Relaxed structures from a DFT study of Ti on Hf's site in a stack of amorphous HfO2 between Ti3AlC(001) electrodes

They can include metastable forms and reference structures, such as a clean host or a free molecule. Learned potentials proposed many of the starting structures, and made any amorphous part.

A periodic cell (Al24C16Hf62O126Ti57, net moment 1.8 μB), relaxed in r2SCAN:
285
Lattice="11.7866 0 0 0 11.7866 0 0.6227 -0.4848 26.7096" pbc="T T T"
Al 10.185 2.458 0.03
Ti 1.799 8.128 0.004
Al 7.425 11.089 0.017
Al 4.371 2.133 0.078
Al 1.625 10.868 0.073
Al 7.392 5.151 0.233
Al 4.533 7.996 0.177
Ti 0.049 6.672 1.81
Ti 8.932 9.603 1.775
Ti 8.918 0.817 1.928
Ti 0.046 3.713 1.927
Ti 2.97 3.682 1.872
C 10.357 5.195 1.945
Ti 8.961 6.715 1.942
Ti 5.93 0.719 1.954
C 1.525 2.202 1.993
C 4.47 5.137 2.045
Ti 2.961 6.559 2.03
C 7.452 8.118 1.968
Ti 0.084 9.604 1.99
Ti 5.982 9.584 2.005
C 4.464 11.018 1.998
C 10.373 11.075 1.989
Ti 2.976 0.688 2.066
C 7.394 2.225 2.053
Ti 5.903 3.643 2.145
Ti 8.866 3.729 2.121
C 1.536 8.095 2.073
Ti 0.062 0.739 2.206
Ti 5.973 6.62 2.204
Ti 3.056 9.507 2.203
Ti 10.507 5.246 4.045
Al 10.38 8.134 4.044
Ti 7.387 2.079 4.123
Al 4.46 2.183 4.114
Al 10.346 2.249 4.091
Ti 1.575 2.348 4.074
Al 1.508 5.138 4.093
Ti 4.324 5.052 4.128
Al 7.446 5.139 4.096
Ti 1.437 7.944 4.116
Al 4.491 8.079 4.103
Ti 7.519 8.269 4.054
Al 1.527 11.044 4.105
Ti 10.218 11.026 4.075
Ti 4.61 11.093 4.11
Al 7.424 11.071 4.088
Ti 5.946 6.622 5.978
Ti 8.898 6.658 6.032
Ti 3.039 9.539 6.033
Ti 2.994 0.735 6.129
Ti 11.768 0.82 6.072
C 1.52 2.219 6.115
Ti 8.941 3.647 6.128
C 10.368 5.186 6.102
C 7.405 8.112 6.127
Ti 11.831 9.595 6.078
C 10.356 11.084 6.143
C 7.403 2.211 6.194
Ti 5.933 3.66 6.163
C 4.479 5.143 6.231
Ti 2.961 6.564 6.2
C 1.532 8.113 6.186
C 4.457 11.033 6.213
Ti 5.92 0.732 6.33
Ti 8.851 0.731 6.348
Ti 11.877 3.74 6.3
Ti 11.857 6.639 6.349
Ti 5.968 9.608 6.256
Ti 8.837 9.637 6.295
Ti 3.058 3.615 6.356
Al 7.436 5.213 7.946
Al 1.485 11.095 7.936
Al 4.525 7.963 7.987
Al 10.311 8.142 7.983
Al 1.642 5.168 8.123
Al 4.409 2.034 8.211
Ti 1.503 2.102 8.17
Al 10.363 2.277 8.199
Ti 10.158 5.241 8.159
Ti 7.397 7.885 8.213
Ti 1.73 8.476 8.206
Ti 10.443 10.94 8.248
Al 7.333 11.115 8.238
Ti 7.399 2.421 8.269
Ti 4.815 5.083 8.337
Ti 4.194 10.942 8.337
O 4.065 1.105 9.905
O 1.592 5.381 9.937
O 10.525 2.6 10.038
O 10.642 5.319 10.031
Hf 11.786 7.01 9.995
O 6.751 11.208 9.966
O 1.248 2.267 10.105
O 7.299 2.403 10.245
Hf 3.365 6.635 10.236
O 7.397 8.145 10.21
O 4.205 10.085 10.181
O 10.174 10.924 10.176
Ti 9.295 9.094 10.405
O 1.784 8.1 10.544
O 4.689 4.996 10.595
Hf 11.998 3.995 10.839
Hf 11.281 0.709 10.863
O 1.373 11.584 10.894
Hf 5.928 1.033 10.979
Hf 6.702 6.271 10.985
Hf 5.988 9.551 11.066
O 5.012 7.56 11.23
Hf 2.481 9.955 11.197
O 8.294 5.035 11.29
O 10.427 7.864 11.293
Hf 2.664 1.566 11.447
Hf 8.616 3.02 11.714
O 9.613 1.305 11.874
O 12.056 5.99 11.954
O 8.123 9.943 12.012
O 4.489 2.446 12.067
O 2.071 3.633 12.124
O 5.419 11.224 12.169
O 10.54 3.975 12.353
Hf 9.897 6.016 12.415
Hf 4.031 4.365 12.526
O 8.133 7.175 12.542
O 7.213 1.148 12.576
O 0.83 1.565 12.61
O 3.016 6.352 12.581
O 2.967 -0.097 12.722
O 11.018 11.356 12.685
O 3.583 9.175 12.801
O 1.052 9.486 12.811
O 5.684 5.635 13.018
O 6.045 8.854 13.009
Hf 9 11.541 12.98
Hf 1.083 7.496 13.06
O 7.527 3.504 13.316
Hf 4.579 7.525 13.493
Hf 1.03 11.437 13.57
Hf 7.847 8.673 13.827
O 11.064 7.099 13.976
Hf 4.611 10.778 13.968
Hf 1.078 3.067 14.062
O 9.522 9.859 14.232
O 9.114 5.484 14.387
Hf 6.81 1.848 14.497
O 3.016 3.983 14.48
O 8.735 0.975 14.578
Hf 7.001 5.022 14.628
O 6.839 10.627 14.561
O 4.866 0.938 14.725
O 11.25 2.308 14.774
O 2.007 7.575 14.825
O 5.506 3.462 14.863
O 2.072 1.537 15.022
O 6.828 7.222 14.955
O 0.725 4.949 15.207
O 4.632 8.949 15.196
O 2.716 10.711 15.204
O 4.305 6.495 15.345
O 11.987 11.084 15.372
Hf 10.658 5.878 15.648
Hf 3.872 2.515 15.76
O 8.012 3.166 15.776
Hf 2.571 5.648 15.898
Hf 10.572 9.757 15.932
Hf 9.828 1.94 16.009
Hf 2.813 8.884 16.15
O 8.601 8.962 16.382
Hf 7.566 10.805 16.412
O 6.808 0.899 16.472
O 9.568 11.485 16.536
O 10.292 3.979 16.614
O 11.14 7.82 16.637
O 6.647 5.225 16.678
Hf 5.774 7.539 16.699
Hf 1.677 0.077 16.815
O 3.487 4.299 17.008
O 9.207 6.247 17.053
O 6.155 9.657 17.245
O 1.387 9.818 17.324
O 11.531 1.036 17.364
O 2.25 2.053 17.44
Hf 8.442 4.39 17.408
O 2.017 7.073 17.375
O 4.937 2.361 17.61
O 3.663 -0.189 17.678
O 3.964 8.685 17.87
O 8.982 1.903 18.008
O 4.745 6.367 17.971
Hf 9.113 7.977 18.135
O 10.459 9.744 18.136
O 7.128 7.4 18.286
Hf 6.918 1.476 18.362
Hf 5.056 4.401 18.396
Hf 0.475 8.341 18.408
O 7.882 11.406 18.504
Hf 9.92 0.006 18.587
Hf 0.565 2.433 18.704
O 7.016 3.509 18.711
Hf 4.939 10.335 18.725
O 1.651 0.296 19.149
Hf 3.527 1.47 19.053
O 11.822 4.301 19.099
O 8.959 4.95 19.312
Hf 3.325 7.1 19.28
O 10.726 7.246 19.405
O 5.447 0.497 19.505
O 10.882 1.554 19.821
O 3.537 5.175 19.795
O 1.477 7.436 19.913
O 2.045 2.743 20.002
O 8.505 8.558 20.004
O 4.806 2.983 20.107
O 6.096 5.343 20.124
O 0.469 9.693 20.071
Hf 10.68 5.327 20.244
O 6.205 9.578 20.19
Hf 6.741 7.382 20.296
O 3.58 9.983 20.285
Hf 7.663 4.079 20.676
O 4.693 7.613 20.699
O 9.389 11.409 20.65
O 7.668 1.913 20.76
Hf 1.852 10.982 20.931
O 3.455 0.884 21.126
Hf 9.64 1.526 21.336
O 9.68 3.678 21.441
O 8.08 6.121 21.424
Hf 8.032 10.015 21.352
Hf 4.533 4.787 21.546
Hf 11.624 8.336 21.492
Hf 5.372 1.52 21.578
O 0.837 0.742 21.816
O 11.314 6.218 21.923
Hf 4.831 9.458 21.93
Hf 1.92 2.443 21.974
O 6.179 11.309 22.073
O 6.275 3.491 22.218
O 6.871 8.401 22.268
O 9.824 8.872 22.269
O 3.73 3.148 22.508
O 0.587 3.836 22.604
O 3.061 5.651 22.629
O 1.367 7.71 22.569
O 0.648 10.105 22.612
O 5.678 6.036 22.846
O 3.203 10.558 22.769
O 10.521 1.662 23.099
Hf 7.528 6.619 23.291
O 8.36 10.7 23.278
Hf 1.122 5.82 23.405
O 4.027 8.262 23.365
Hf 10.418 3.809 23.557
O 5.123 1.335 23.652
O 8.422 4.641 23.659
Hf 12.086 0.216 23.773
O 2.172 1.527 23.898
Hf 2.073 9.02 23.918
Hf 6.883 -0.084 24.174
Hf 6.851 3.533 24.28
Hf 4.156 6.439 24.291
Hf 9.68 9.271 24.281
Hf 3.66 -0.024 24.585
O 7.706 1.764 24.59
O 11.298 5.306 24.587
O 5.302 10.532 24.584
Hf 3.551 2.991 24.713
O 4.99 4.441 24.656
O 8.435 7.695 24.688
O 10.69 10.934 24.682
O 2.198 7.09 24.806
O 11.376 8.261 24.75
O 2.237 4.533 24.859
O 1.74 10.892 24.915
O 10.32 3.09 25.367
O 11.952 1.034 25.678
Ti 10.912 4.695 26.535
Al 11.215 7.786 26.524
Ti 7.887 7.498 26.59
Ti 5.147 10.29 26.612
Ti 1.821 1.531 26.661
Ti 7.945 1.819 26.681
Al 2.094 4.618 26.7
Ti 5.375 4.723 26.683
Ti 11.115 11.003 26.65

A periodic cell (Al24C16Hf62O126Ti57, net moment 1.7 μB), relaxed in r2SCAN:
285
Lattice="11.7866 0 0 0 11.7866 0 0.6227 -0.4848 26.7096" pbc="T T T"
Al 10.186 2.458 0.033
Ti 1.8 8.129 0.006
Al 7.425 11.09 0.021
Al 4.37 2.13 0.081
Al 1.624 10.877 0.083
Al 7.394 5.152 0.237
Al 4.537 7.999 0.175
Ti 0.051 6.672 1.813
Ti 8.932 9.605 1.779
Ti 8.92 0.819 1.931
Ti 0.046 3.713 1.928
Ti 2.971 3.683 1.874
C 10.358 5.196 1.949
Ti 8.962 6.716 1.946
Ti 5.932 0.72 1.961
C 1.526 2.204 1.997
C 4.471 5.137 2.047
Ti 2.964 6.562 2.029
C 7.453 8.119 1.972
Ti 0.083 9.605 1.993
Ti 5.983 9.585 2.007
C 4.465 11.02 2.002
C 10.374 11.076 1.993
Ti 2.978 0.692 2.073
C 7.396 2.226 2.058
Ti 5.903 3.644 2.149
Ti 8.867 3.729 2.123
C 1.536 8.096 2.075
Ti 0.064 0.74 2.208
Ti 5.974 6.621 2.205
Ti 3.056 9.508 2.201
Ti 10.509 5.246 4.048
Al 10.381 8.135 4.048
Ti 7.39 2.079 4.128
Al 4.461 2.184 4.118
Al 10.348 2.249 4.094
Ti 1.575 2.35 4.078
Al 1.509 5.139 4.095
Ti 4.326 5.055 4.13
Al 7.447 5.14 4.099
Ti 1.44 7.945 4.119
Al 4.491 8.081 4.106
Ti 7.519 8.27 4.058
Al 1.528 11.045 4.108
Ti 10.219 11.027 4.078
Ti 4.612 11.092 4.113
Al 7.425 11.072 4.091
Ti 5.947 6.623 5.982
Ti 8.899 6.659 6.035
Ti 3.04 9.54 6.038
Ti 2.995 0.736 6.132
Ti 11.77 0.821 6.076
C 1.521 2.221 6.118
Ti 8.942 3.648 6.132
C 10.369 5.186 6.105
C 7.406 8.113 6.131
Ti 11.832 9.596 6.081
C 10.357 11.085 6.146
C 7.404 2.212 6.198
Ti 5.935 3.661 6.165
C 4.479 5.144 6.233
Ti 2.963 6.566 6.204
C 1.533 8.114 6.188
C 4.459 11.034 6.216
Ti 5.922 0.733 6.333
Ti 11.878 3.741 6.303
Ti 5.97 9.609 6.261
Ti 8.838 9.638 6.298
Ti 8.853 0.732 6.353
Ti 3.059 3.617 6.358
Ti 11.859 6.639 6.35
Al 7.437 5.214 7.949
Al 1.486 11.095 7.94
Al 4.527 7.965 7.991
Al 10.313 8.142 7.986
Al 1.642 5.168 8.127
Al 4.41 2.036 8.213
Ti 1.505 2.102 8.173
Al 10.364 2.277 8.202
Ti 10.16 5.242 8.162
Ti 7.4 7.885 8.217
Ti 1.729 8.477 8.209
Al 7.335 11.117 8.242
Ti 7.4 2.423 8.271
Ti 4.817 5.086 8.338
Ti 4.196 10.943 8.339
Ti 10.445 10.94 8.251
O 4.069 1.113 9.911
O 1.594 5.38 9.941
O 10.529 2.599 10.04
O 10.643 5.318 10.034
Hf 11.787 7.009 9.999
O 6.754 11.209 9.97
O 1.251 2.268 10.108
O 7.299 2.405 10.248
Hf 3.366 6.636 10.24
O 7.398 8.146 10.214
O 4.208 10.091 10.185
O 10.176 10.923 10.179
Ti 9.297 9.094 10.408
O 4.689 5.003 10.603
O 1.787 8.098 10.551
Hf 11.999 3.995 10.842
Hf 11.282 0.708 10.865
O 1.375 11.585 10.902
Hf 5.93 1.033 10.981
Hf 6.7 6.27 10.988
Hf 5.99 9.553 11.071
O 5.011 7.566 11.232
Hf 2.483 9.956 11.199
O 8.293 5.035 11.293
O 10.428 7.862 11.297
Hf 2.665 1.57 11.452
Hf 8.615 3.02 11.719
O 9.611 1.303 11.873
O 12.057 5.988 11.959
O 8.126 9.943 12.015
O 4.49 2.449 12.076
O 2.073 3.633 12.128
O 5.423 11.226 12.174
O 10.538 3.974 12.355
Hf 9.896 6.015 12.419
Hf 4.032 4.364 12.537
O 8.134 7.174 12.546
O 7.215 1.153 12.58
O 0.831 1.567 12.614
O 3.017 6.355 12.585
O 2.97 -0.093 12.727
O 11.019 11.358 12.689
O 3.586 9.18 12.804
O 1.054 9.487 12.814
O 5.685 5.639 13.022
O 6.048 8.855 13.013
Hf 9.001 11.542 12.984
Hf 1.082 7.496 13.063
O 7.528 3.508 13.32
Hf 4.579 7.528 13.496
Hf 1.031 11.438 13.572
Hf 7.85 8.673 13.83
O 11.066 7.101 13.979
Hf 4.612 10.783 13.971
Hf 1.08 3.069 14.066
O 9.525 9.859 14.236
O 9.116 5.486 14.392
Hf 6.814 1.852 14.502
O 3.019 3.986 14.482
O 8.739 0.979 14.58
Hf 7.002 5.025 14.634
O 6.845 10.63 14.563
O 4.869 0.941 14.729
O 11.252 2.314 14.778
O 2.01 7.58 14.827
O 5.508 3.466 14.866
O 2.074 1.542 15.027
O 6.831 7.225 14.961
O 0.728 4.954 15.21
O 4.634 8.954 15.199
O 2.716 10.714 15.207
O 4.307 6.499 15.349
O 11.988 11.088 15.374
Hf 10.66 5.88 15.652
Hf 3.874 2.518 15.765
O 8.015 3.169 15.781
Hf 2.572 5.653 15.903
Hf 10.574 9.76 15.935
Hf 9.83 1.943 16.013
Hf 2.814 8.888 16.152
O 8.603 8.966 16.388
Hf 7.567 10.807 16.415
O 9.57 -0.299 16.539
O 6.811 0.901 16.475
O 10.294 3.983 16.619
O 11.142 7.822 16.641
O 6.647 5.226 16.684
Hf 5.774 7.544 16.703
Hf 1.677 0.08 16.82
O 3.489 4.301 17.009
O 9.208 6.25 17.056
O 6.156 9.66 17.248
O 1.388 9.821 17.326
O 11.533 1.039 17.367
O 2.252 2.057 17.445
Hf 8.444 4.393 17.413
O 2.018 7.076 17.377
O 4.939 2.363 17.612
O 3.664 -0.186 17.682
O 3.965 8.689 17.873
O 8.985 1.905 18.012
O 4.745 6.37 17.974
Hf 9.113 7.979 18.139
O 10.46 9.746 18.14
O 7.128 7.403 18.29
Hf 6.92 1.479 18.365
Hf 5.059 4.405 18.398
Hf 0.476 8.344 18.411
O 7.884 11.408 18.508
Hf 9.921 0.008 18.591
Hf 0.566 2.435 18.709
O 7.019 3.511 18.715
Hf 4.939 10.338 18.73
Hf 3.528 1.473 19.057
O 11.823 4.303 19.103
O 1.652 0.299 19.152
O 8.959 4.956 19.317
Hf 3.327 7.103 19.284
O 10.728 7.249 19.41
O 5.449 0.499 19.508
O 10.883 1.555 19.825
O 3.538 5.178 19.796
O 1.478 7.438 19.915
O 2.046 2.745 20.007
O 8.506 8.559 20.009
O 4.807 2.986 20.11
O 6.097 5.345 20.127
O 0.47 9.695 20.074
Hf 10.681 5.329 20.248
O 6.206 9.581 20.194
Hf 6.742 7.384 20.301
O 3.582 9.985 20.288
Hf 7.663 4.081 20.681
O 4.694 7.615 20.703
O 9.39 11.41 20.654
O 7.669 1.915 20.765
Hf 1.854 10.984 20.935
O 3.456 0.886 21.128
Hf 9.642 1.528 21.34
O 9.682 3.68 21.443
O 8.079 6.123 21.43
Hf 8.032 10.018 21.356
Hf 4.533 4.788 21.548
Hf 11.623 8.338 21.494
Hf 5.373 1.522 21.581
O 0.838 0.744 21.821
O 11.313 6.221 21.927
Hf 4.832 9.46 21.936
Hf 1.921 2.444 21.979
O 6.181 11.312 22.076
O 6.276 3.493 22.221
O 6.871 8.403 22.273
O 9.825 8.875 22.273
O 3.731 3.149 22.511
O 0.588 3.838 22.608
O 3.06 5.652 22.629
O 1.367 7.712 22.569
O 0.649 10.106 22.616
O 5.676 6.037 22.849
O 3.203 10.56 22.771
O 10.523 1.663 23.102
Hf 7.525 6.62 23.297
O 8.359 10.701 23.284
Hf 1.122 5.822 23.407
O 4.027 8.262 23.369
Hf 10.419 3.811 23.561
O 5.124 1.337 23.656
O 8.423 4.641 23.662
Hf 12.088 0.216 23.777
O 2.173 1.528 23.903
Hf 2.074 9.02 23.918
Hf 6.882 -0.082 24.178
Hf 6.852 3.533 24.283
Hf 4.154 6.437 24.293
Hf 9.681 9.272 24.285
Hf 3.661 -0.021 24.592
O 7.707 1.764 24.595
O 11.3 5.307 24.59
O 5.3 10.53 24.584
Hf 3.553 2.993 24.717
O 4.993 4.441 24.66
O 8.433 7.699 24.692
O 10.69 10.936 24.685
O 2.196 7.092 24.807
O 11.377 8.263 24.752
O 2.242 4.539 24.861
O 1.743 10.887 24.921
O 10.325 3.09 25.369
O 11.954 1.034 25.681
Ti 10.913 4.696 26.539
Al 11.217 7.787 26.527
Ti 7.891 7.498 26.594
Ti 5.154 10.299 26.615
Ti 1.823 1.533 26.664
Ti 7.943 1.82 26.687
Al 2.096 4.621 26.703
Ti 5.378 4.724 26.685
Ti 11.118 11.004 26.654

A periodic cell (Al24C16Hf62O126Ti57, net moment 1.6 μB), relaxed in r2SCAN:
285
Lattice="11.7866 0 0 0 11.7866 0 0.6227 -0.4848 26.7096" pbc="T T T"
Al 10.181 2.46 0.036
Ti 1.792 8.129 0.005
Al 7.421 11.087 0.019
Al 4.371 2.129 0.08
Al 1.617 10.875 0.078
Al 7.39 5.146 0.234
Al 4.527 7.994 0.175
Ti 0.044 6.671 1.81
Ti 8.927 9.599 1.776
Ti 8.918 0.815 1.931
Ti 2.966 3.679 1.869
Ti 11.829 3.709 1.931
C 10.355 5.192 1.949
Ti 8.961 6.715 1.924
Ti 5.929 0.713 1.961
C 1.523 2.199 1.991
C 4.467 5.132 2.041
Ti 2.957 6.556 2.033
C 7.448 8.114 1.963
Ti 0.076 9.598 1.978
Ti 5.977 9.578 2.005
C 4.46 11.013 1.996
C 10.37 11.072 1.979
Ti 2.974 0.685 2.061
C 7.393 2.223 2.055
Ti 5.899 3.638 2.145
Ti 8.863 3.728 2.125
C 1.531 8.093 2.073
Ti 0.065 0.731 2.193
Ti 5.971 6.613 2.2
Ti 3.048 9.505 2.199
Ti 10.498 5.259 4.046
Ti 7.524 8.246 4.046
Ti 7.382 2.077 4.123
Al 4.457 2.173 4.114
Al 10.352 2.238 4.093
Ti 1.577 2.333 4.075
Ti 4.327 5.042 4.121
Al 1.504 5.132 4.087
Al 7.454 5.146 4.096
Ti 1.417 7.947 4.116
Al 4.488 8.072 4.099
Al 10.372 8.13 4.051
Al 1.517 11.039 4.109
Ti 10.23 11.013 4.063
Ti 4.599 11.088 4.108
Al 7.423 11.061 4.08
Ti 5.95 6.608 5.976
Ti 3.039 9.528 6.033
Ti 2.992 0.719 6.142
Ti 11.765 0.81 6.117
C 1.525 2.207 6.114
Ti 8.94 3.643 6.119
C 10.37 5.182 6.095
Ti 8.904 6.66 6.094
C 7.401 8.103 6.11
Ti 11.83 9.594 6.118
C 10.345 11.075 6.127
C 7.4 2.206 6.199
Ti 5.937 3.654 6.153
C 4.478 5.135 6.218
Ti 2.953 6.549 6.195
C 1.533 8.103 6.179
Ti 5.964 9.599 6.245
C 4.457 11.023 6.214
Ti 5.92 0.723 6.33
Ti 8.84 0.724 6.328
Ti 11.892 3.744 6.29
Ti 8.817 9.636 6.28
Ti 3.072 3.595 6.351
Ti 11.842 6.651 6.377
Al 10.294 8.18 7.908
Al 7.448 5.198 7.954
Al 4.527 7.937 7.985
Al 1.492 11.067 7.961
Al 1.64 5.16 8.105
Al 4.419 2.014 8.225
Ti 1.507 2.108 8.167
Al 10.35 2.276 8.165
Ti 10.214 5.157 8.157
Ti 7.328 7.917 8.193
Ti 1.8 8.44 8.201
Ti 10.386 11.018 8.239
Al 7.351 11.083 8.241
Ti 7.403 2.416 8.275
Ti 4.83 5.059 8.318
Ti 4.216 10.904 8.341
O 10.472 8.517 9.666
O 4.102 1.113 9.926
O 1.619 5.351 9.913
O 10.486 2.627 10.01
O 10.629 5.351 10.035
O 6.775 11.18 9.973
O 1.231 2.253 10.117
Hf 11.786 7.043 10.068
O 10.164 11.265 10.066
Hf 3.36 6.592 10.226
O 4.26 10.087 10.186
O 7.338 2.385 10.271
O 7.44 8.003 10.256
O 4.694 4.95 10.595
O 1.804 8.09 10.586
Hf 12.035 4.013 10.805
Hf 6.551 6.129 10.801
O 1.404 -0.192 10.889
Hf 11.315 0.803 10.909
Hf 5.97 0.987 11.001
Ti 9.3 8.683 11.137
Hf 6.036 9.505 11.088
O 4.998 7.525 11.18
Hf 2.524 9.961 11.177
Hf 2.696 1.568 11.455
O 8.268 5.218 11.454
Hf 8.68 3.113 11.678
O 0.368 5.927 11.933
O 9.711 1.459 12.042
O 4.534 2.418 12.1
O 2.121 3.603 12.121
O 8.101 10.025 12.097
O 5.459 11.163 12.201
O 10.616 3.957 12.339
Hf 10.054 6.013 12.463
O 7.233 1.089 12.605
O 0.872 1.548 12.649
Hf 4.077 4.322 12.602
O 3.054 6.326 12.581
O 11.039 11.32 12.616
O 3.002 -0.086 12.727
O 8.794 7.608 12.733
O 3.68 9.182 12.775
O 1.132 9.492 12.821
O 6.201 8.641 12.95
Hf 9.037 -0.173 12.989
O 5.724 5.62 13.002
Hf 1.159 7.471 13.016
O 7.569 3.475 13.302
Hf 4.621 7.505 13.478
Hf 1.05 11.413 13.547
O 11.225 6.994 14.007
Hf 7.869 8.767 14.035
Hf 4.598 10.804 13.994
Hf 1.083 3.067 14.072
O 9.561 9.99 14.286
O 9.127 5.486 14.435
Hf 6.817 1.851 14.486
O 3.019 3.993 14.482
O 8.707 0.949 14.641
Hf 7.036 5.003 14.63
O 6.773 10.593 14.622
O 4.869 0.954 14.739
O 11.244 2.32 14.781
O 5.497 3.474 14.809
O 2.071 7.581 14.813
O 6.893 7.184 14.985
O 2.091 1.563 15.061
O 4.649 8.938 15.182
O 2.718 10.721 15.197
O 0.748 4.911 15.275
O 4.352 6.469 15.332
O 11.99 11.15 15.354
Hf 10.675 5.864 15.68
Hf 3.879 2.533 15.774
O 8.008 3.18 15.774
Hf 2.585 5.668 15.899
Hf 9.834 1.953 16.028
Hf 10.608 9.819 15.973
Hf 2.815 8.901 16.144
O 8.591 8.98 16.333
O 6.788 0.924 16.497
Hf 7.563 10.855 16.454
O 9.575 -0.275 16.583
O 10.295 3.972 16.65
O 11.114 7.841 16.647
O 6.634 5.208 16.692
Hf 5.778 7.526 16.689
Hf 1.676 0.111 16.815
O 3.503 4.312 17.003
O 9.212 6.249 17.082
O 6.164 9.665 17.263
O 1.335 9.831 17.279
O 11.532 1.059 17.383
Hf 8.437 4.394 17.424
O 2.012 7.092 17.369
O 2.244 2.082 17.465
O 4.935 2.376 17.622
O 3.654 -0.173 17.672
O 3.946 8.709 17.871
O 8.972 1.921 18.026
O 4.737 6.385 17.97
Hf 9.109 7.993 18.123
O 10.435 9.761 18.153
O 7.128 7.403 18.281
Hf 6.904 1.497 18.393
Hf 5.059 4.418 18.397
Hf 0.469 8.349 18.408
O 7.874 11.424 18.529
Hf 9.921 0.036 18.618
Hf 0.56 2.468 18.714
O 7.011 3.523 18.728
Hf 4.932 10.345 18.727
Hf 3.516 1.484 19.065
O 11.824 4.335 19.113
O 1.651 0.303 19.154
O 8.953 4.952 19.327
Hf 3.32 7.115 19.284
O 10.716 7.263 19.406
O 5.432 0.505 19.513
O 10.88 1.581 19.838
O 3.533 5.188 19.791
O 1.469 7.441 19.91
O 2.034 2.755 20.02
O 8.498 8.571 19.996
O 4.8 2.993 20.114
O 6.09 5.356 20.13
O 0.47 9.703 20.065
O 6.199 9.59 20.193
Hf 10.67 5.35 20.253
Hf 6.738 7.394 20.293
O 3.576 9.992 20.289
O 9.389 -0.361 20.667
Hf 7.655 4.093 20.691
O 4.689 7.625 20.698
O 7.66 1.923 20.765
Hf 1.852 10.994 20.934
O 3.445 0.894 21.135
Hf 9.634 1.545 21.352
O 8.075 6.134 21.429
Hf 8.027 10.025 21.352
O 9.672 3.69 21.455
Hf 4.522 4.794 21.546
Hf 11.62 8.354 21.493
Hf 5.359 1.53 21.59
O 0.833 0.75 21.825
O 11.303 6.237 21.933
Hf 4.827 9.467 21.935
Hf 1.909 2.454 21.99
O 6.172 11.322 22.077
O 6.267 3.499 22.225
O 6.866 8.41 22.267
O 9.818 8.887 22.265
O 3.724 3.154 22.513
O 0.577 3.848 22.612
O 3.047 5.657 22.622
O 1.365 7.72 22.564
O 0.646 10.11 22.609
O 5.663 6.043 22.846
O 3.201 10.566 22.772
O 10.519 1.672 23.11
Hf 7.511 6.625 23.295
O 8.349 10.703 23.282
Hf 1.114 5.834 23.407
O 4.023 8.264 23.366
Hf 10.411 3.82 23.567
O 5.114 1.346 23.664
O 8.412 4.649 23.664
Hf 12.082 0.219 23.777
O 2.164 1.536 23.914
Hf 2.078 9.027 23.911
Hf 6.875 -0.081 24.18
Hf 6.847 3.533 24.285
Hf 4.143 6.435 24.294
Hf 9.67 9.273 24.28
Hf 3.654 -0.016 24.601
O 7.704 1.764 24.593
O 11.296 5.311 24.596
O 5.293 10.531 24.582
Hf 3.552 2.997 24.721
O 4.99 4.444 24.658
O 8.421 7.701 24.687
O 11.357 8.253 24.746
O 10.685 10.933 24.678
O 2.188 7.102 24.805
O 2.247 4.554 24.858
O 1.735 10.889 24.916
O 10.315 3.093 25.373
O 11.942 1.035 25.679
Ti 10.913 4.695 26.539
Al 11.204 7.779 26.52
Ti 7.88 7.494 26.588
Ti 5.149 10.292 26.611
Ti 11.111 11.007 26.646
Ti 1.817 1.534 26.657
Ti 7.942 1.814 26.686
Al 2.092 4.622 26.701
Ti 5.374 4.724 26.683
